Relaxed structures from a DFT study of these cases:
- Ti on Ga's site with added H near the interface of amorphous Al2O3 on amorphous InGaZnO4
- Ti on Ga's site near the interface of amorphous Al2O3 on amorphous InGaZnO4

They can include metastable forms and reference structures, such as a clean host or a free molecule. Learned potentials proposed many of the starting structures, and made any amorphous part.

A periodic cell (Al52Ga19HIn20O158TiZn20), relaxed in r2SCAN:
271
Lattice="11 0 0 0 11 0 0 0 25.6374" pbc="T T T"
O 7.585 9.475 0.225
O 0.29 9.913 0.249
Ga 8.302 3.751 0.318
In 2.575 3.937 0.502
Zn 6.947 0.246 0.671
Zn 3.563 0.524 0.684
O 5.705 7.185 0.67
Ga 5.697 5.296 1.085
O 8.964 5.329 1.1
In 3.573 7.499 1.103
O 1.387 7.71 1.137
In 9.42 9.076 1.067
O 5.858 3.218 1.18
In 10.948 6.132 1.171
O 3.842 5.373 1.322
O 3.084 2.187 1.641
O 9.088 2.659 1.609
Zn 10.992 2.884 1.649
O 3.359 9.794 1.599
O 0.417 0.963 1.75
Zn 1.48 9.629 1.852
O 0.932 4.466 2.188
O 5.838 0.276 2.337
O 8.821 10.584 2.474
Ga 5.821 2.101 2.579
O 9.659 7.525 2.552
O 6.389 5.542 2.876
Zn 8.44 5.809 2.965
Ga 10.394 0.281 3.106
O 4.273 7.676 3.12
Ga 2.845 1.994 3.438
Zn 8.866 2.858 3.515
O 0.423 9.706 3.513
In 4.284 9.851 3.505
O 1.089 6.709 3.728
O 7.175 2.069 3.839
O 4.599 2.65 3.889
Zn 4.984 4.66 3.965
Ga 1.352 4.864 3.981
Ga 10.757 7.956 3.989
O 2.905 0.322 4.145
In 7.398 10.897 4.133
O 9.357 4.542 4.252
In 6.008 7.297 4.333
O 1.637 2.988 4.359
Zn 2.897 7.103 4.374
O 6.06 9.355 4.417
O 10.114 1.448 4.497
O 3.214 5.155 4.585
O 7.907 6.867 5.03
Zn 1.629 10.139 5.061
O 2.992 8.809 5.231
Ga 5.698 2.381 5.511
O 6.152 4.197 5.538
O 8.787 10.042 5.486
Zn 0.131 2.922 5.657
O 10.668 8.09 5.79
O 6.527 0.822 5.921
O 0.855 4.889 5.913
In 8.303 4.963 5.971
O 4.995 6.819 6.155
In 2.786 4 6.39
In 9.784 0.519 6.508
O 4.115 2.268 6.588
In 8.669 8.222 6.609
O 0.84 10.722 6.741
Zn 0.292 6.511 6.78
O 9.719 2.611 7.019
In 3.838 8.225 7.103
Zn 2.718 0.866 7.154
O 1.485 2.485 7.176
Zn 5.659 5.337 7.302
O 9.4 6.281 7.398
O 4.126 10.299 7.435
O 1.741 7.658 7.71
In 6.328 10.796 7.687
O 7.444 4.389 7.779
O 7.01 8.785 7.789
Ga 0.811 9.29 7.936
O 4.01 4.464 8.036
O 8.422 0.388 8.141
In 8.085 2.526 8.508
Ga 4.401 2.662 8.543
O 6.075 1.861 8.603
O 10.094 9.012 8.603
In 0.226 3.025 8.784
Zn 8.522 5.492 9.024
O 3.327 1.149 9.145
O 5.925 6.12 9.13
O 4.164 8.3 9.357
O 1.923 9.795 9.372
Ga 3.87 10.21 9.362
O 10.907 1.086 9.497
O 9.432 3.794 9.649
Zn 2.055 7.558 9.734
In 6.336 8.132 9.675
O 5.733 10.415 9.823
O 1.701 3.776 10.005
In 9.319 10.921 10.01
Zn 1.61 0.553 10.112
Ga 9.929 7.861 10.107
Ga 4.696 5.231 10.156
O 8.251 7.062 10.205
O 0.294 6.695 10.261
O 4.585 3.363 10.362
Zn 6.084 1.303 10.545
O 8.039 1.517 10.575
O 3.139 6.146 10.629
Ga 2.946 2.969 11.208
O 9.75 9.337 11.271
H 2.188 8.009 11.445
In 1.178 5.213 11.542
O 2.173 1.388 11.705
In 9.159 2.858 11.716
Ti 3.987 7.615 11.721
O 5.397 6.001 11.816
Zn 7.449 6.28 11.93
O 5.821 8.502 11.935
O 3.49 9.648 11.896
O 5.228 1.339 12.248
O 10.965 3.591 12.28
O 8.142 4.577 12.377
Zn 5.107 10.444 12.491
O 2.837 4.183 12.565
O 10.062 1.054 12.722
Ga 0.877 1.354 12.988
Ga 9.748 8.945 13.08
O 8.259 7.76 13.171
Ga 2.193 9.276 13.18
Zn 4.374 5.008 13.29
O 3.515 7.324 13.379
O 0.528 8.322 13.392
O 0.548 5.634 13.562
Ga 5.923 2.158 13.693
Ga 6.628 8.421 13.706
O 7.779 2.246 13.768
O 1.435 10.822 13.889
O 5.886 3.97 13.997
Al 7.787 4.12 14.041
Al 0.071 4.019 14.066
O 6.31 10.204 14.065
O 0.97 2.523 14.35
Al 0.627 7.001 14.582
O 9.468 9.948 14.572
In 9.308 1.086 14.764
O 9.446 3.841 14.841
O 7.496 5.625 15.025
O 3.043 9.215 14.951
O 5.73 7.628 15.201
O 4.131 5.718 15.308
Al 3.669 7.532 15.281
O 5.336 1.49 15.357
O 1.997 6.788 15.613
O 10.21 7.255 15.578
Al 1.923 10.453 15.596
Al 6.208 10.964 15.655
O 3.078 3.414 15.832
Al 5.834 5.669 15.767
Al 2.47 5.073 16.039
Al 9.829 8.995 16.03
Al 1.419 2.536 16.077
O 0.679 4.299 16.053
Al 8.655 6.516 16.055
O 7.843 0.34 16.217
O 2.25 1 16.291
Al 4.595 2.773 16.413
O 8.2 8.264 16.37
O 0.46 9.685 16.357
O 10.531 1.893 16.471
Al 9.82 3.593 16.66
O 5.752 4.107 16.755
O 5.528 9.773 16.761
Al 6.511 8.228 16.902
O 8.079 2.833 17.242
O 8.937 5.166 17.195
O 6.647 6.396 17.343
O 3.944 7.698 17.251
Al 7.28 4.35 17.613
O 2.739 10.166 17.666
Al 7.91 1.174 17.774
O 2.513 5.253 17.816
Al 4.206 9.331 17.842
O 4.302 1.938 17.921
O 1.55 2.6 18.044
Al 2.636 1.058 18.13
Al 0.989 9.601 18.065
Al 2.744 6.903 18.324
O 10.332 3.536 18.489
O 1.377 7.964 18.543
O 6.492 0.545 18.637
Al 10.895 1.809 18.629
Al 1.161 4.332 18.62
O 10.2 9.118 18.57
O 6.723 8.513 18.691
O 0.887 0.225 18.819
O 9.33 0.835 18.761
O 0.122 5.771 18.892
Al 7.2 6.802 19.13
Al 9.461 5.067 19.207
O 7.468 4.76 19.325
O 8.94 6.856 19.324
Al 10.697 7.462 19.273
Al 5.124 1.527 19.466
O 4.55 9.36 19.629
Al 9.484 10.321 19.659
Al 6.385 9.98 19.783
O 3.339 0.902 19.88
O 3.466 6.755 19.933
O 1.889 4.258 20.327
O 5.953 6.404 20.344
O 0.457 1.933 20.439
O 5.996 2.815 20.451
O 7.995 10.178 20.505
Al 0.982 0.217 20.715
Al 4.847 7.777 20.742
Al 6.162 4.639 20.783
O 5.571 0.366 20.872
O 9.773 4.723 20.938
O 2.073 9.771 20.851
Al 3.761 10.493 20.943
Al 2.956 5.489 21.049
O 0.111 7.497 21.003
O 10.448 10.394 21.088
Al 1.309 3.017 21.467
O 6.202 8.791 21.454
O 4.383 4.588 21.631
Al 6.601 1.669 21.82
Al 0.058 5.799 21.808
Al 1.669 8.187 21.776
O 3.618 8.24 22.015
O 1.829 6.288 22.149
Al 7.595 9.622 22.135
O 8.272 2.347 22.252
O 7.195 4.864 22.3
Al 8.881 4.204 22.389
O 1.01 0.486 22.533
O 2.701 2.472 22.496
O 0.442 3.985 22.634
O 3.874 10.942 22.757
Al 4.15 3.388 22.918
Al 10.617 10.254 22.875
O 6.984 0.105 23.004
O 9.064 9.084 22.99
O 5.618 2.416 23.126
O 9.789 5.951 23.087
Al 2.478 0.869 23.31
O 0.774 8.869 23.282
O 5.03 6.432 23.616
Al 4.147 7.9 23.645
Al 6.586 5.758 23.715
Al 5.352 10.823 23.743
Al 9.28 7.471 23.768
Al 8.718 1.732 23.875
O 10.009 0.536 24.192
O 9.322 3.548 24.207
O 7.583 7.165 24.201
Al 0.11 3.935 24.332
O 5.364 9.119 24.255
O 4.062 3.479 24.688
O 2.833 8.039 24.778
O 2.159 0.536 24.97
Al 5.719 2.647 25.023
Al 1.051 8.395 25.02
O 6.697 4.603 25.101
O 5.202 0.811 25.225
O 7.51 1.953 25.179
O 1 5.149 25.219
O 10.27 7.666 25.234
Al 6.56 8.219 25.214
O 0.593 2.577 25.35
Al 0.455 0.742 25.514

A periodic cell (Al52Ga19HIn20O158TiZn20, charge +1, net moment 1 μB), relaxed in r2SCAN:
271
Lattice="11 0 0 0 11 0 0 0 25.6374" pbc="T T T"
O 7.584 9.502 0.208
O 0.294 9.94 0.227
Ga 8.307 3.776 0.305
In 2.581 3.962 0.492
O 5.705 7.197 0.639
Zn 6.991 0.28 0.71
Zn 3.571 0.558 0.687
In 9.423 9.12 1.032
Ga 5.698 5.311 1.061
O 8.975 5.351 1.087
In 3.581 7.529 1.079
O 1.401 7.745 1.132
O 5.857 3.249 1.161
In 10.957 6.167 1.164
O 3.845 5.398 1.319
O 3.101 2.218 1.649
O 9.092 2.681 1.593
Zn 10.994 2.917 1.638
O 3.342 9.846 1.613
O 0.418 0.994 1.739
Zn 1.465 9.67 1.838
O 0.94 4.494 2.167
O 5.823 0.321 2.357
O 8.771 10.661 2.411
O 9.637 7.578 2.511
Ga 5.77 2.154 2.568
O 6.387 5.568 2.849
Zn 8.443 5.854 2.939
Ga 10.343 0.342 3.068
O 4.271 7.723 3.085
Ga 2.824 2.045 3.441
Zn 8.832 2.919 3.482
O 0.376 9.765 3.478
In 4.245 9.906 3.515
O 1.028 6.738 3.695
O 7.135 2.155 3.824
O 4.572 2.728 3.89
Zn 4.953 4.735 3.933
Ga 1.317 4.9 3.963
Ga 10.72 8.014 3.95
In 7.339 10.961 4.09
O 2.903 0.404 4.224
O 9.378 4.575 4.244
Zn 2.845 7.148 4.265
In 6.012 7.346 4.257
O 1.615 3.039 4.355
O 10.088 1.514 4.471
O 6.012 9.408 4.456
O 3.184 5.221 4.571
O 7.92 6.913 4.934
Zn 1.559 10.203 5.026
O 2.919 8.852 5.136
O 8.753 10.105 5.404
Ga 5.704 2.474 5.481
O 6.143 4.293 5.529
Zn 0.091 2.998 5.621
O 10.642 8.173 5.753
O 6.526 0.919 5.906
O 0.828 4.941 5.906
In 8.274 5.02 5.926
O 5.03 6.854 6.096
In 9.744 0.574 6.439
In 2.777 4.099 6.381
In 8.619 8.286 6.498
O 4.136 2.404 6.602
Zn 0.237 6.571 6.711
O 0.811 10.792 6.73
In 3.839 8.288 6.939
Zn 2.735 0.946 7.003
O 1.504 2.552 7.143
O 9.719 2.665 7.054
Zn 5.639 5.384 7.268
O 9.34 6.374 7.346
O 4.106 10.394 7.295
O 1.696 7.696 7.633
In 6.295 10.863 7.631
O 7.008 8.869 7.73
O 7.444 4.411 7.773
Ga 0.796 9.335 7.887
O 8.377 0.477 8.081
O 3.976 4.553 8.11
In 8.064 2.593 8.532
Ga 4.337 2.695 8.57
O 10.063 9.136 8.567
O 6.021 1.918 8.668
In 0.204 3.034 8.696
Zn 8.473 5.584 8.955
O 3.257 1.165 9.07
O 5.93 6.133 9.132
O 4.143 8.325 9.088
Ga 3.813 10.226 9.188
O 1.897 9.772 9.39
O 10.886 1.187 9.607
Zn 2.133 7.527 9.576
In 6.293 8.168 9.56
O 9.593 4.069 9.724
O 5.629 10.394 9.812
In 9.313 10.921 9.881
Ga 4.597 5.272 10.042
Ga 9.861 7.985 10.038
Zn 1.61 0.576 10.092
O 1.507 3.985 10.062
O 8.23 7.112 10.192
O 0.301 6.916 10.285
O 4.377 3.441 10.415
Zn 6.04 1.256 10.526
O 8.021 1.546 10.509
O 3.202 6.38 10.692
Ga 2.706 3.156 11.211
In 0.067 5.079 11.187
O 9.718 9.401 11.259
O 2.14 1.478 11.693
O 5.477 5.933 11.832
In 9.038 2.598 11.924
Zn 7.508 6.249 11.904
Ti 4.195 7.467 11.869
O 3.367 9.301 11.884
O 5.879 8.466 11.984
O 5.248 1.183 12.248
O 10.854 3.4 12.347
O 8.26 4.562 12.412
Zn 5.06 10.294 12.381
O 2.925 4.209 12.731
O 10.093 0.891 12.839
Ga 0.901 1.273 13.027
H 2.163 4.781 12.951
Ga 9.777 8.943 13.04
O 8.307 7.722 13.169
O 0.574 8.243 13.309
Ga 2.19 9.23 13.287
Zn 4.551 5.007 13.388
O 0.576 5.503 13.396
O 3.563 7.167 13.456
Ga 5.947 2.016 13.684
O 7.825 2.154 13.761
Ga 6.714 8.409 13.775
O 5.948 3.828 13.939
O 1.514 10.791 13.961
Al 0.066 3.947 14.118
Al 7.788 4.086 14.061
O 6.289 10.171 14.074
O 1.041 2.493 14.338
Al 0.659 6.873 14.456
O 9.506 9.845 14.593
In 9.345 0.966 14.854
O 9.436 3.811 14.872
O 7.476 5.582 15.042
O 3.086 9.143 14.982
Al 3.698 7.466 15.332
O 5.789 7.606 15.253
O 5.362 1.447 15.378
O 4.199 5.668 15.382
O 2.011 6.689 15.52
O 10.258 7.142 15.48
Al 2.004 10.393 15.698
Al 6.205 10.91 15.677
O 3.114 3.381 15.844
Al 5.874 5.702 15.9
O 0.699 4.27 15.992
Al 8.714 6.428 16.019
Al 9.913 8.871 16.01
Al 1.454 2.504 16.08
Al 2.497 5.027 16.062
O 7.847 0.269 16.24
O 2.284 0.979 16.315
Al 4.631 2.744 16.433
O 8.289 8.166 16.393
O 0.502 9.608 16.377
O 10.562 1.858 16.46
Al 9.813 3.535 16.686
O 5.798 4.073 16.778
O 5.555 9.718 16.792
Al 6.605 8.218 16.948
O 8.938 5.116 17.201
O 8.104 2.765 17.251
O 3.922 7.646 17.26
O 6.649 6.393 17.412
O 2.755 10.112 17.629
Al 7.313 4.274 17.66
Al 7.922 1.113 17.8
O 2.509 5.224 17.826
O 4.32 1.917 17.94
Al 4.222 9.274 17.858
O 1.563 2.587 18.044
Al 1 9.558 18.104
Al 2.655 1.039 18.151
Al 2.758 6.859 18.37
O 10.343 3.499 18.494
O 1.397 7.921 18.569
O 10.231 9.082 18.611
O 6.5 0.509 18.65
Al 10.919 1.778 18.653
Al 1.177 4.301 18.66
O 6.804 8.511 18.72
O 0.927 0.205 18.813
O 9.362 0.79 18.758
O 0.132 5.735 18.896
Al 9.479 5.032 19.243
Al 7.233 6.786 19.166
Al 10.715 7.424 19.305
O 7.504 4.71 19.354
O 8.966 6.816 19.355
Al 5.133 1.488 19.488
O 4.575 9.313 19.629
Al 9.497 10.288 19.683
Al 6.405 9.955 19.814
O 3.357 0.847 19.883
O 3.497 6.72 19.96
O 1.91 4.242 20.347
O 0.485 1.918 20.438
O 5.979 6.375 20.351
O 6.008 2.782 20.456
O 8.011 10.194 20.536
Al 1.009 0.2 20.723
Al 6.175 4.607 20.798
Al 4.879 7.745 20.767
O 2.075 9.742 20.834
O 5.58 0.329 20.886
O 9.808 4.688 20.962
O 0.13 7.462 21.025
Al 3.775 10.433 20.97
Al 2.979 5.466 21.082
O 10.473 10.386 21.095
Al 1.326 2.997 21.487
O 6.238 8.765 21.454
O 4.409 4.561 21.634
Al 6.618 1.644 21.83
Al 0.09 5.774 21.844
Al 1.679 8.176 21.787
O 3.642 8.281 22.003
O 1.866 6.29 22.171
Al 7.61 9.617 22.16
O 8.281 2.34 22.253
O 7.207 4.857 22.302
Al 8.882 4.191 22.4
O 1.034 0.482 22.531
O 2.726 2.455 22.491
O 0.492 3.994 22.649
O 3.887 10.932 22.771
Al 4.168 3.368 22.922
Al 10.633 10.259 22.883
O 6.999 0.103 23.016
O 9.088 9.087 22.998
O 5.629 2.393 23.13
O 9.806 5.94 23.102
Al 2.498 0.864 23.316
O 0.793 8.875 23.277
O 5.041 6.453 23.556
Al 4.163 7.924 23.636
Al 6.594 5.775 23.701
Al 9.297 7.469 23.767
Al 5.366 10.841 23.764
Al 8.726 1.737 23.878
O 10.025 0.552 24.185
O 9.335 3.552 24.198
O 7.593 7.181 24.186
O 5.378 9.131 24.247
Al 0.118 3.963 24.337
O 4.075 3.488 24.685
O 2.846 8.061 24.765
O 2.169 0.559 24.975
Al 5.729 2.651 25.023
Al 1.062 8.413 25.015
O 6.707 4.624 25.084
O 5.216 0.824 25.244
O 7.521 1.969 25.18
O 1.009 5.183 25.212
O 10.286 7.683 25.226
Al 6.576 8.237 25.203
O 0.609 2.605 25.346
Al 0.464 0.772 25.507

A periodic cell (Al52Ga19HIn20O158TiZn20, charge +2), relaxed in r2SCAN:
271
Lattice="11 0 0 0 11 0 0 0 25.6374" pbc="T T T"
O 7.571 9.5 0.215
O 0.267 9.923 0.223
Ga 8.302 3.756 0.301
In 2.576 3.956 0.509
O 5.697 7.202 0.644
Zn 6.95 0.268 0.694
Zn 3.543 0.555 0.675
In 9.406 9.103 1.03
Ga 5.693 5.317 1.058
O 8.982 5.325 1.084
In 10.956 6.15 1.149
In 3.58 7.533 1.078
O 1.394 7.735 1.128
O 5.838 3.243 1.167
O 3.841 5.4 1.331
O 9.079 2.661 1.602
Zn 10.982 2.897 1.621
O 0.404 0.972 1.732
O 3.079 2.196 1.672
O 3.318 9.872 1.659
Zn 1.444 9.663 1.822
O 0.934 4.468 2.165
O 5.82 0.3 2.378
O 8.77 10.621 2.449
O 9.621 7.556 2.505
Ga 5.773 2.135 2.56
O 6.404 5.58 2.844
Zn 8.452 5.819 2.928
Ga 10.342 0.328 3.069
O 4.312 7.737 3.076
Ga 2.837 2.029 3.466
Zn 8.847 2.903 3.491
O 0.369 9.747 3.473
In 4.237 9.918 3.545
O 1.027 6.724 3.664
O 7.142 2.142 3.814
O 4.589 2.718 3.889
Zn 4.981 4.73 3.928
Ga 10.712 7.989 3.93
Ga 1.309 4.894 3.952
In 7.359 10.943 4.107
O 9.405 4.565 4.238
Zn 2.856 7.127 4.184
In 6.056 7.352 4.249
O 2.898 0.429 4.36
O 1.638 3.045 4.379
O 10.104 1.489 4.481
O 3.201 5.218 4.54
O 6.002 9.416 4.507
O 7.95 6.907 4.968
Zn 1.505 10.143 5.041
O 2.893 8.824 5.077
Ga 5.779 2.486 5.45
O 6.203 4.297 5.499
O 8.747 10.104 5.477
Zn 0.111 2.992 5.636
O 10.663 8.166 5.729
O 6.63 0.957 5.929
O 0.85 4.964 5.901
In 8.353 5.013 5.95
O 5.072 6.848 6.083
In 2.782 4.08 6.323
In 9.767 0.586 6.473
In 8.676 8.254 6.526
O 4.19 2.43 6.56
Zn 0.302 6.604 6.723
Zn 2.79 0.963 6.813
In 3.865 8.311 6.844
O 0.82 10.777 6.755
O 9.727 2.693 7.015
O 4.16 10.426 7.144
O 1.523 2.566 7.154
Zn 5.738 5.415 7.248
O 9.424 6.352 7.387
O 1.716 7.756 7.638
In 6.423 10.838 7.603
O 7.067 8.82 7.743
O 7.462 4.474 7.771
O 4.011 4.571 8.017
Ga 0.833 9.38 7.979
O 8.461 0.455 8.143
In 8.098 2.594 8.523
Ga 4.404 2.664 8.5
O 6.094 1.938 8.643
In 0.227 3.131 8.736
O 10.149 9.114 8.702
O 4.154 8.365 8.943
O 3.318 1.173 8.972
Zn 8.544 5.556 9.027
Ga 3.9 10.296 9.015
O 5.917 6.108 9.258
O 2.009 9.846 9.444
O 10.923 1.208 9.515
In 6.282 8.156 9.544
Zn 2.268 7.611 9.561
O 9.441 3.853 9.664
O 5.683 10.445 9.656
Ga 4.416 5.222 9.776
Zn 1.669 0.729 9.967
O 1.638 4.016 10.005
In 9.391 10.949 10
Ga 10.001 7.937 10.179
O 4.436 3.433 10.33
O 8.35 7.078 10.255
O 0.541 6.995 10.449
Zn 6.112 1.245 10.514
O 8.068 1.508 10.582
O 3.315 6.404 10.693
Ga 2.806 3.12 11.213
H 2.734 9.765 11.156
O 9.818 9.406 11.347
O 5.813 8.506 11.624
O 2.185 1.461 11.66
In 9.181 2.828 11.742
In 1.018 5.328 11.65
O 3.279 9.403 11.876
Zn 7.649 6.332 12.045
Ti 4.426 7.292 11.977
O 5.3 1.092 12.237
O 10.961 3.614 12.312
O 8.156 4.544 12.423
O 5.574 6.012 12.354
Zn 5.318 10.201 12.395
O 2.765 4.359 12.553
O 10.13 1.004 12.769
Ga 0.949 1.273 13.014
Ga 9.864 9.031 13.147
O 8.366 7.81 13.223
Ga 2.259 9.095 13.425
Zn 4.345 4.779 13.475
O 3.434 7.438 13.475
O 0.558 8.264 13.518
Ga 5.963 1.974 13.677
O 7.807 2.151 13.733
O 0.375 5.649 13.677
O 1.565 10.769 13.909
O 5.881 3.775 14.029
Al 0.049 3.974 14.123
Al 7.76 4.042 14.065
O 6.336 10.085 14.153
O 0.998 2.487 14.348
Ga 7.135 8.454 14.383
O 9.476 9.91 14.699
In 9.332 1.066 14.802
Al 0.543 6.967 14.761
O 9.418 3.726 14.884
O 7.487 5.588 15.037
O 3.139 9.223 15.124
O 4.141 5.688 15.34
O 5.716 7.571 15.339
O 5.326 1.42 15.368
Al 3.698 7.506 15.362
O 2.002 6.768 15.675
Al 1.995 10.473 15.654
Al 6.187 10.923 15.729
O 3.102 3.406 15.815
Al 5.845 5.669 15.829
O 10.165 7.26 15.827
O 0.688 4.269 16.046
Al 1.435 2.52 16.086
Al 2.473 5.048 16.077
O 7.836 0.296 16.25
Al 8.587 6.46 16.176
O 8.029 8.293 16.195
O 2.312 1.021 16.315
Al 9.849 9.025 16.258
O 0.532 9.687 16.348
Al 4.616 2.747 16.406
O 10.562 1.85 16.498
Al 9.801 3.521 16.7
O 5.762 4.098 16.781
O 5.515 9.746 16.843
Al 6.409 8.171 17.029
O 8.929 5.08 17.229
O 8.067 2.771 17.277
O 3.982 7.662 17.336
O 6.748 6.366 17.379
Al 7.276 4.276 17.676
O 2.748 10.183 17.702
Al 7.896 1.122 17.81
O 2.53 5.22 17.846
O 4.33 1.944 17.935
Al 4.182 9.321 17.903
O 1.564 2.583 18.06
Al 1.031 9.603 18.052
Al 2.672 1.077 18.154
Al 2.735 6.87 18.37
O 10.109 9.092 18.367
O 10.336 3.491 18.509
O 1.365 7.962 18.537
Al 10.898 1.772 18.646
O 6.482 0.504 18.663
Al 1.178 4.295 18.651
O 6.762 8.469 18.75
O 0.864 0.19 18.826
O 9.331 0.798 18.766
O 0.135 5.734 18.856
Al 9.481 5.026 19.209
Al 7.225 6.752 19.202
Al 10.711 7.416 19.23
O 8.967 6.832 19.281
O 7.474 4.743 19.367
Al 5.13 1.507 19.49
Al 9.478 10.271 19.625
O 4.562 9.335 19.661
Al 6.385 9.955 19.828
O 3.356 0.885 19.887
O 3.449 6.742 19.975
O 0.459 1.904 20.442
O 1.881 4.243 20.351
O 5.94 6.377 20.366
O 5.996 2.798 20.46
O 8.009 10.152 20.514
Al 0.978 0.185 20.711
Al 6.143 4.612 20.821
Al 4.848 7.756 20.781
O 2.082 9.756 20.835
O 5.577 0.347 20.898
O 9.777 4.721 20.937
O 0.12 7.478 20.957
O 10.469 10.306 21.039
Al 3.765 10.473 20.97
Al 2.946 5.47 21.088
Al 1.292 2.996 21.482
O 6.214 8.772 21.472
O 4.374 4.562 21.651
Al 6.606 1.66 21.833
Al 0.057 5.793 21.812
Al 1.668 8.176 21.767
O 3.613 8.259 22.021
O 8.27 2.348 22.249
O 1.817 6.29 22.167
Al 7.598 9.619 22.155
O 7.193 4.859 22.31
Al 8.88 4.201 22.393
O 0.991 0.455 22.522
O 2.681 2.451 22.505
O 0.43 3.982 22.633
O 3.867 10.941 22.771
Al 4.132 3.359 22.931
Al 10.607 10.23 22.856
O 6.997 0.11 23.017
O 9.07 9.082 22.993
O 5.604 2.392 23.135
O 9.784 5.95 23.081
Al 2.456 0.848 23.308
O 0.768 8.85 23.263
O 5.029 6.454 23.586
Al 4.151 7.926 23.646
Al 6.582 5.772 23.711
Al 9.282 7.466 23.768
Al 5.353 10.849 23.755
Al 8.706 1.728 23.871
O 10 0.536 24.175
O 9.318 3.55 24.205
O 7.582 7.179 24.195
Al 0.106 3.944 24.331
O 5.366 9.14 24.25
O 4.054 3.477 24.696
O 2.838 8.081 24.778
O 2.142 0.532 24.969
Al 5.714 2.654 25.026
Al 1.047 8.404 25.005
O 6.694 4.621 25.096
O 5.2 0.82 25.25
O 7.503 1.967 25.181
O 1.007 5.16 25.207
O 10.274 7.667 25.226
Al 6.561 8.239 25.199
O 0.591 2.583 25.339
Al 0.434 0.753 25.492
